Relaxed structures: amorphous In61Si28Sn11 oxide

A learned potential made each cell by melting and quenching, and DFT then relaxed it at 0 K.

A cell of the glass, with its volume free (In22O61Si10Sn4), relaxed in r2SCAN+rVV10:
97
Lattice="10.7848 0 0 0 10.7848 0 0 0 10.7848" pbc="T T T"
O 10.498 5.054 0.032
O 1.388 2.503 0.089
O 4.091 3.653 0.129
O 7.629 8.422 0.502
In 7.304 1.651 0.648
Si 0.611 6.182 0.732
O 4.863 6.45 0.662
O 7.852 5.534 1.031
In 4.109 0.272 1.059
In 10.281 3.163 1.074
In 3.143 7.5 1.128
In 5.673 4.685 1.161
O 10.483 9.319 1.208
O 2.026 5.523 1.316
Sn 2.675 3.51 1.442
O 8.92 1.912 1.902
O 10.66 6.741 2.106
In 8.875 8.172 2.179
O 3.252 1.781 2.354
O 2.138 9.062 2.414
O 6.201 1.45 2.497
O 1.051 3.403 2.646
Si 8.021 5.238 2.616
Si 0.608 9.604 2.551
O 4.636 9.835 2.628
O 0.518 0.445 2.729
O 7.931 9.929 2.799
O 4.055 4.429 2.98
O 6.697 4.351 2.985
O 9.384 4.467 2.979
O 3.735 7.149 3.111
O 7.87 6.727 3.385
In 9.29 0.72 3.5
In 0.407 5.241 3.595
Sn 6.234 10.557 3.72
O 10.595 8.986 3.833
In 1.725 1.645 3.948
In 5.431 2.839 3.924
Si 3.651 5.738 3.94
Sn 3.488 8.993 4.137
O 2.189 5.467 4.559
O 10.436 2.12 4.701
O 5.033 0.974 4.82
O 5.465 8.931 4.82
O 7.848 0.334 5.021
In 6.544 7.198 4.993
O 2.369 10.544 4.995
O 4.666 6.097 5.176
O 2.569 2.562 5.611
O 10.54 4.686 5.639
O 5.791 3.764 5.672
O 2.593 8.004 5.689
O 8.34 3.294 5.818
Si 9.926 3.125 5.853
In 0.761 9.037 5.947
O 7.448 5.836 6.224
O 7.813 8.736 6.27
Si 8.42 10.268 6.307
In 3.717 1.017 6.438
Si 7.108 4.204 6.437
O 10.38 7.277 6.374
O 10.028 10.355 6.42
Si 10.703 5.795 6.921
In 3.377 6.342 6.895
O 10.545 2.727 7.312
In 1.972 3.506 7.375
O 1.426 5.55 7.427
O 7.902 0.409 7.576
O 4.293 10.151 7.582
O 5.112 1.891 7.73
In 8.421 7.284 7.663
O 3.746 4.512 7.856
O 7.085 3.904 8.027
O 9.612 5.516 8.068
O 1.43 9.039 8.193
O 2.328 1.787 8.435
In 5.985 0.268 8.538
O 4.176 7.413 8.463
In 9.385 1.436 8.615
Sn 3.263 9.14 8.875
In 5.155 3.496 8.967
O 6.693 9.157 9.033
O 7.248 6.415 9.121
O 9.248 8.695 9.155
O 0.209 0.532 9.533
In 8.325 4.735 9.726
Si 1.634 1.286 9.797
In 5.778 7.508 9.996
In 0.292 9.223 9.954
Si 8.001 9.351 10.022
O 9.127 2.829 10.09
O 8.299 0.143 10.237
O 2.518 0.037 10.39
O 5.573 0.822 10.52
O 6.633 3.495 10.549
O 1.269 7.433 10.663
O 4.134 8.93 10.688

A cell of the glass, with its volume free (In22O61Si10Sn4), relaxed in r2SCAN+rVV10:
97
Lattice="10.815 0 0 0 10.815 0 0 0 10.815" pbc="T T T"
Si 8.603 10.045 0.082
O 4.391 1.209 0.169
O 1.303 0.847 0.348
O 4.782 3.91 0.566
O 8.464 4.377 0.604
O 2.35 8.682 0.569
O 9.401 0.559 0.682
In 0.241 4.623 0.745
In 3.071 10.576 0.919
O 7.401 9.559 1.029
Si 4.833 2.433 1.203
O 3.588 6.327 1.301
O 6.635 6.927 1.315
Si 0.075 0.791 1.414
In 8.37 2.426 1.515
O 4.664 8.818 1.462
Si 3.29 7.873 1.633
O 6.23 2.181 2.017
O 10.677 2.257 2.17
In 7.939 5.668 2.173
O 10.054 5.859 2.267
O 3.738 2.54 2.464
In 3.57 4.663 2.536
O 0.06 10.431 2.516
O 1.481 4.882 2.595
In 6.3 8.44 2.719
O 3.089 0.01 2.985
O 8.23 3.904 3.181
O 2.694 8.089 3.16
O 8.211 1.406 3.488
O 5.635 4.78 3.477
Si 0.302 5.64 3.475
O 7.539 7.028 3.824
In 1.441 9.676 3.761
Sn 6.757 2.862 3.981
In 0.416 2.479 4.211
O 0.646 7.022 4.232
O 6.433 9.898 4.213
Sn 3.511 1.406 4.341
O 5.027 7.391 4.279
O 10.685 4.498 4.576
In 8.391 10.56 4.562
Si 5.21 5.811 4.695
O 2.388 3.015 4.779
O 3.581 5.383 4.793
O 9.228 8.688 4.916
O 1.373 0.684 4.974
O 5.166 2.287 5.064
In 2.703 7.276 5.196
Si 8.097 7.533 5.238
In 5.264 9.142 5.741
O 7.462 3.201 5.841
O 1.431 9.055 5.816
O 3.819 10.766 5.834
O 10.042 2.308 5.918
O 8.976 6.374 5.942
In 9.21 4.276 6.086
O 5.955 5.46 6.074
In 10.714 7.646 6.199
O 7.017 8.029 6.383
In 2.571 4.247 6.472
O 8.844 10.809 6.518
O 1.496 6.19 6.597
O 4.002 7.898 6.736
Sn 1.951 0.014 6.891
Si 9.714 1.207 7.062
In 5.811 3.335 7.095
O 1.063 3.742 7.75
O 0.262 0.757 7.838
O 4.1 4.158 7.888
In 6.653 6.43 7.852
O 2.852 1.61 7.971
O 9.498 4.904 8.037
O 6.128 1.352 8.148
O 8.724 1.958 8.174
O 10.443 7.742 8.237
O 6.902 4.446 8.549
In 0.679 5.656 8.531
O 2.581 9.922 8.547
In 3.461 8.072 8.769
In 4.341 0.463 8.863
Si 7.499 1.226 9.029
In 1.293 2.368 9.313
O 2.4 6.449 9.336
O 5.151 6.704 9.313
O 7.943 7.368 9.318
O 5.081 9.427 9.357
Sn 8.588 3.905 9.494
O 7.917 10.553 9.487
Si 9.563 7.552 9.593
In 3.811 5.03 9.899
O 10.308 3.076 10.245
O 7.461 2.233 10.295
O 10.287 6.237 10.275
In 6.216 8.133 10.527
O 2.007 3.984 10.552
O 9.667 8.879 10.559

A cell of the glass, with its volume free (In22O61Si10Sn4), relaxed in r2SCAN+rVV10:
97
Lattice="10.8213 0 0 0 10.8213 0 0 0 10.8213" pbc="T T T"
O 4.754 8.332 0.169
O 3.837 0.36 0.267
O 0.261 6.86 0.41
O 5.74 2.27 0.594
O 0.684 2.082 0.709
In 0.869 0.045 0.893
O 3.433 3.721 0.924
In 9.036 5.561 0.898
O 9.966 9.747 1.022
O 2.044 8.771 1.141
In 5.346 10.068 1.164
O 7.31 9.847 1.439
O 7.606 3.95 1.522
In 1.501 3.754 1.614
In 5.369 4.064 1.702
Si 1.213 7.487 1.661
O 2.25 6.259 2.084
O 10.449 4.662 2.326
O 8.698 6.906 2.523
In 8.888 9.002 2.608
O 1.564 0.121 2.775
O 4.37 10.126 2.945
O 0.377 7.767 3.023
O 4.173 4.92 3.281
O 4.259 7.556 3.315
Si 3.304 6.302 3.393
In 8.172 3.538 3.483
Si 2.943 10.672 3.484
O 6.72 5.453 3.558
O 1.728 3.515 3.664
O 6.053 2.976 3.761
O 3.472 1.379 3.943
Si 7.888 6.519 3.88
In 0.231 5.634 4.074
O 9.639 9.862 4.294
O 7.404 7.96 4.387
In 5.511 8.798 4.358
O 6.523 10.666 4.471
O 9.165 2.188 4.561
Si 2.612 2.626 4.622
O 8.933 5.562 4.749
O 2.289 6.093 4.67
O 2.601 9.645 4.711
Sn 5.378 4.614 4.898
In 0.525 8.95 4.947
In 5.404 1.451 5.067
In 8.361 0.265 5.431
O 3.866 3.297 5.515
O 4.916 6.317 5.73
O 1.716 1.938 5.785
O 0.169 7.044 5.822
O 0.372 4.548 6.071
In 10.515 2.539 6.219
O 6.754 4.295 6.238
O 5.038 8.771 6.43
O 6.936 1.697 6.623
O 4.236 0.75 6.76
Sn 1.715 5.958 6.774
In 3.013 9.769 6.777
O 9.728 0.779 6.854
In 9.442 5.677 6.936
O 1.011 9.613 6.858
Si 4.612 7.247 6.989
O 7.594 9.736 6.952
O 2.977 7.462 7.089
Si 7.317 3.187 7.275
O 8.938 3.607 7.317
In 2.895 2.428 7.536
O 8.221 7.148 7.529
O 2.835 4.58 7.837
In 5.82 10.474 7.856
Si 8.146 8.649 8.039
O 0.899 2.004 8.262
In 0.056 10.727 8.275
O 0.334 6.201 8.418
O 5.204 6.729 8.375
O 3.937 9.623 8.617
O 6.665 3.347 8.725
O 9.432 9.27 8.849
O 6.93 8.873 9.189
O 3.951 2.459 9.324
O 6.023 0.599 9.666
In 10.696 2.859 9.81
In 3.613 4.636 9.848
O 2.47 6.914 9.831
O 1.389 10.166 9.799
Si 1.011 6.173 9.897
O 9.047 1.298 10.033
O 9.243 4.225 10.144
Sn 6.125 7.105 10.095
Sn 2.961 8.901 10.142
Si 4.785 1.48 10.326
O 1.3 4.618 10.318
In 7.626 2.819 10.442
In 8.415 10.175 10.505
O 7.935 6.986 10.737
O 5.333 5.387 10.797

A cell of the glass, with its volume free (In22O61Si10Sn4), relaxed in r2SCAN+rVV10:
97
Lattice="10.9181 0 0 0 10.9181 0 0 0 10.9181" pbc="T T T"
O 3.099 9.055 0.02
In 1.729 10.702 0.254
O 5.694 2.584 0.406
O 3.479 0.824 0.825
O 8.443 1.622 0.828
O 0.55 8.954 1.169
In 4.606 9.791 1.263
In 7.576 7.818 1.444
O 0.389 0.688 1.575
O 3.774 4.129 1.705
O 2.183 6.339 1.678
O 1.19 3.764 2.045
Si 2.398 4.805 2.289
O 7.308 5.991 2.256
Si 8.335 1.606 2.427
In 4.721 2.291 2.369
O 6.136 8.988 2.37
O 9.131 8.397 2.706
O 9.523 2.655 2.847
In 10.56 9.999 2.851
O 8.601 0.083 2.97
Sn 0.668 2.099 3.002
O 2.953 9.467 3.009
O 6.866 1.911 3.119
O 4.784 0.265 3.28
O 2.634 1.447 3.431
In 2.367 7.498 3.576
Si 6.803 5.96 3.789
In 6.733 10.397 3.766
O 2.448 5.281 3.891
Si 3.25 10.842 3.863
O 5.247 6.298 4.042
O 0.557 8.314 4.026
O 0.181 0.548 4.268
O 4.601 3.269 4.295
Sn 9.673 7.471 4.331
O 7.289 4.494 4.36
In 9.275 3.925 4.489
O 7.687 7.039 4.698
O 0.416 3.214 4.806
O 10.334 5.68 4.773
In 6.536 2.7 5.323
In 4.221 5.158 5.361
O 3.026 10.799 5.446
In 3.334 2.183 5.599
O 8.599 2.32 5.654
O 6.831 10.005 5.725
In 1.099 5.107 5.847
O 2.782 6.899 5.782
O 9.431 8.621 5.89
In 10.544 1.563 6.022
O 5.188 1.38 6.097
O 2.772 4.168 6.591
In 7.452 8.223 6.569
O 5.682 4.217 6.655
O 4.447 8.754 6.773
O 1.742 1.824 6.869
Si 3.13 7.911 7.06
O 1.764 8.81 7.262
In 5.429 10.624 7.257
O 6.458 6.576 7.383
O 10.672 10.862 7.356
O 8.148 4.406 7.539
In 10.633 8.594 7.54
In 1.994 10.829 7.509
O 10.662 3.376 7.608
O 0.241 6.377 7.613
Si 6.623 4.975 7.73
O 8.802 8.164 8.434
O 6.563 9.191 8.376
In 1.834 3.155 8.547
Si 9.315 3.757 8.464
O 3.371 7.108 8.48
O 3.734 0.03 8.582
O 6.058 1.506 8.712
Si 0.207 5.805 9.147
In 5.412 7.316 9.113
O 8.855 2.367 9.203
In 10.184 0.659 9.28
O 6.203 4.949 9.277
O 9.79 4.942 9.5
O 1.56 5.014 9.54
Si 7.874 9.001 9.519
O 1.232 1.221 9.571
O 3.611 3.055 9.568
O 0.21 9.584 9.62
O 8.342 10.622 9.624
Sn 4.427 1.28 9.983
O 0.334 7.088 10.219
Sn 7.24 1.348 10.275
O 6.793 8.123 10.472
In 2.591 7.036 10.608
In 4.798 4.399 10.71
O 4.534 6.428 10.837
Si 10.649 8.533 10.781
O 9.052 8.567 10.909
O 5.834 10.883 10.873

A cell of the glass, with its volume free (In22O61Si10Sn4), relaxed in r2SCAN+rVV10:
97
Lattice="10.7865 0 0 0 10.7865 0 0 0 10.7865" pbc="T T T"
O 5.552 2.646 0.019
O 5.477 8.263 0.05
O 8.914 1.455 0.094
In 3.334 8.503 0.253
O 9.718 9.276 0.315
Si 9.347 7.684 0.421
O 7.528 5.062 0.512
O 6.073 0.105 0.609
O 3.556 1.063 0.645
O 1.016 1.569 0.575
O 1.747 9.816 0.835
Si 5.117 1.393 0.9
Si 3.699 5.224 0.86
O 7.779 7.619 0.957
Si 2.13 0.566 1.177
O 2.759 3.827 1.274
O 10.161 4.111 1.292
O 3.026 6.693 1.384
O 10.317 7.124 1.606
In 10.03 1.977 1.885
In 6.329 9.072 1.932
O 7.923 2.796 2.223
In 0.226 9.047 2.207
O 4.25 9.476 2.201
O 4.664 5.016 2.305
In 8.431 4.985 2.316
O 5.169 1.801 2.527
O 10.14 0.058 2.701
In 0.764 4.727 2.674
O 2.372 0.581 2.806
In 3.665 3.401 3.161
O 7.381 10.321 3.193
Si 3.179 10.006 3.266
Sn 6.989 1.464 3.435
O 0.581 2.74 3.372
In 3.65 6.682 3.427
O 2.07 8.821 3.351
O 5.671 7.492 3.461
O 2.385 5.029 3.85
O 9.871 5.209 3.952
O 7.229 5.34 4.021
O 10.375 8.4 4.228
O 8.584 1.717 4.643
Si 6.515 6.681 4.617
In 9.269 10.343 4.577
O 3.264 2.219 4.819
O 3.738 10.381 4.759
O 5.813 1.265 5.097
In 1.113 1.846 5.107
O 3.052 7.489 5.24
O 7.664 7.675 5.217
In 8.861 3.82 5.252
In 9.591 6.83 5.322
O 0.465 10.726 5.33
Si 4.253 1.033 5.376
In 1.337 8.862 5.396
O 5.536 6.306 5.903
O 7.142 3.301 6.216
O 8.006 10.283 6.217
O 10.5 3.061 6.3
O 8.898 5.436 6.696
In 7.447 1.356 6.816
Sn 4.131 7.738 6.854
O 4.001 1.012 6.972
O 9.851 8.166 6.957
In 7.678 8.483 7.255
O 2.268 8.925 7.26
O 1.278 1.522 7.361
O 5.558 8.966 7.416
In 6.524 4.836 7.463
Si 10.676 2.277 7.722
O 4.859 3.617 7.738
O 9.349 1.359 8.049
O 0.872 6 8.095
O 3.606 6.329 8.086
Si 4.591 2.125 8.166
In 2.333 0.016 8.313
O 5.997 1.259 8.46
O 6.892 6.685 8.507
In 9.725 5.139 8.617
In 0.333 8.164 8.555
O 8 3.987 8.852
O 0.155 3.317 8.97
Si 2.258 6.181 8.956
O 0.371 10.197 9.008
O 3.269 1.954 9.102
O 7.819 9.697 9.051
In 5.758 10.044 9.363
O 3.719 9.873 9.501
Sn 9.381 10.768 9.678
O 9.592 6.988 9.752
O 1.94 7.573 9.77
O 2.452 5.063 10.108
In 1.903 3.085 10.183
Sn 6.486 6.538 10.449
O 4.837 5.483 10.523
In 7.545 3.047 10.622

A cell of the glass, with its volume free (In22O63Si11Sn4), relaxed in r2SCAN+rVV10:
100
Lattice="10.9809 0 0 0 10.9809 0 0 0 10.9809" pbc="T T T"
Si 2.526 6.937 0.037
O 9.727 9.119 0.01
O 1.032 7.622 0.104
O 9.118 6.392 0.212
O 1.627 1.935 0.319
O 10.021 3.372 0.361
In 10.868 5.245 0.867
O 6.131 8.391 0.923
O 2.192 10.274 1.026
O 4.787 0.548 1.165
Si 1.647 0.803 1.423
O 2.503 6.056 1.392
In 8.208 8.235 1.37
O 8.143 10.471 1.426
In 4.142 9.507 1.495
In 0.342 9.224 1.582
In 9.317 1.551 1.659
O 0.092 0.377 1.875
O 9.901 8.115 2.646
O 2.303 1.314 2.828
O 7.622 1.839 2.822
O 10.701 5.2 2.811
O 3.464 7.989 2.798
Si 2.961 6.322 2.949
In 4.358 1.321 3.112
In 7.224 10.752 3.236
O 5.083 3.213 3.251
O 2.719 4.5 3.253
O 4.597 5.935 3.393
O 5.15 10.157 3.358
O 10.258 2.406 3.482
O 7.372 8.491 3.528
O 1.255 9.791 3.651
Si 4.24 4.375 3.894
In 0.77 4.002 4.049
In 5.312 8.022 4.006
O 1.87 6.599 4.149
In 0.522 0.721 4.188
In 8.371 2.959 4.405
O 9.482 10.551 4.372
Sn 9.213 8.399 4.532
O 7.161 4.555 4.816
Sn 1.869 8.448 4.91
O 7.078 0.615 5.248
O 4.42 1.316 5.181
O 1.41 2.326 5.291
O 4.019 4.52 5.511
O 8.716 6.572 5.488
O 10.948 8.005 5.484
O 3.775 8.064 5.488
Si 7.321 5.789 5.821
O 6.142 6.982 5.806
O 10.811 4.466 5.918
Si 5.679 0.844 6.062
O 9.129 2.141 6.179
O 8.313 9.17 6.226
Sn 8.925 0.128 6.307
In 10.591 6.34 6.659
O 1.971 9.45 6.706
O 10.967 0.206 6.759
In 3.748 2.931 6.802
In 3.816 6.467 6.778
O 5.418 10.399 6.822
In 0.107 2.647 6.902
O 5.84 2.124 7.082
In 6.61 8.683 7.217
O 7.143 5.255 7.38
O 3.043 1.176 7.515
O 1.718 6.226 7.508
Si 0.766 10.046 7.697
O 4.547 4.912 7.947
In 3.627 10.151 7.953
O 8.19 0.345 8.138
O 4.655 8.123 8.118
O 10.664 8.959 8.124
O 2.172 3.724 8.219
O 9.407 6.476 8.333
In 7.232 2.15 8.609
Si 5.986 5.108 8.584
Si 1.776 5.188 8.813
O 0.259 2.144 8.905
O 9.04 3.286 8.915
O 1.686 10.517 8.968
O 7.241 8.86 9.217
In 2.279 1.694 9.385
O 6.607 3.934 9.505
In 8.451 5.186 9.633
O 6.253 6.354 9.59
O 0.42 5.197 9.734
In 10.373 7.678 9.684
O 2.858 5.924 9.804
O 4.29 1.938 9.881
Si 10.059 2.506 9.945
O 4.729 10.252 9.888
Sn 5.51 8.184 10.01
In 8.271 10.475 10.14
O 6.712 0.998 10.31
Si 5.121 0.766 10.551
O 9.493 1.122 10.562
O 3.686 8.047 10.936
